Relaxed structures: Ag9In4 with Cu on 7 of 36 Ag sites and Ga on 3 of 16 In sites

The cell and atoms relaxed within their starting symmetry. The learned potential PET-MAD chose the sites of any additives.

The crystal (Ag29Cu7Ga3In13), relaxed in r2SCAN:
{"group": "Cm", "cell": {"a": 13.71, "b": 13.757, "c": 9.681, "beta": 90.12}, "sites": [["Ag", "2a", 0.0023, 0.5, 0.1446], ["Ag", "2a", 0.004, 0.5, 0.8496], ["Ag", "2a", 0.1111, 0, 0.8928], ["Ag", "2a", 0.1722, 0, 0.1754], ["Ag", "2a", 0.1784, 0, 0.4699], ["Ag", "2a", 0.2926, 0.5, 0.4406], ["Ag", "2a", 0.3281, 0, 0.6721], ["Ag", "2a", 0.4947, 0.5, 0.3494], ["Ag", "2a", 0.4976, 0.5, 0.6405], ["Ag", "4b", 0.1284, 0.3321, 0.807], ["Ag", "4b", 0.1733, 0.324, 0.5017], ["Ag", "4b", 0.1783, 0.3819, 0.2059], ["Ag", "4b", 0.1799, 0.1814, 0.9968], ["Ag", "4b", 0.3233, 0.3273, 0.0033], ["Ag", "4b", 0.3265, 0.1467, 0.1911], ["Ag", "4b", 0.3274, 0.1843, 0.4997], ["Ag", "4b", 0.3695, 0.1754, 0.8126], ["Ag", "4b", 0.4985, 0.3334, 0.8335], ["Ag", "4b", 0.4989, 0.3053, 0.539], ["Cu", "2a", 0.1583, 0.5, 0.6574], ["Cu", "2a", 0.3438, 0.5, 0.1553], ["Cu", "2a", 0.4052, 0.5, 0.9069], ["Cu", "4b", 0.0008, 0.3392, 0.3396], ["Cu", "4b", 0.0013, 0.093, 0.0951], ["Ga", "2a", 0.0957, 0.5, 0.4018], ["Ga", "4b", 0.4989, 0.1086, 0.6073], ["In", "2a", 0.2017, 0.5, 0.9546], ["In", "2a", 0.3173, 0, 0.9714], ["In", "2a", 0.3771, 0, 0.381], ["In", "4b", 0.0057, 0.3012, 0.0545], ["In", "4b", 0.126, 0.1799, 0.2984], ["In", "4b", 0.1758, 0.1445, 0.6886], ["In", "4b", 0.3225, 0.3771, 0.6944], ["In", "4b", 0.3749, 0.3315, 0.2998]]}
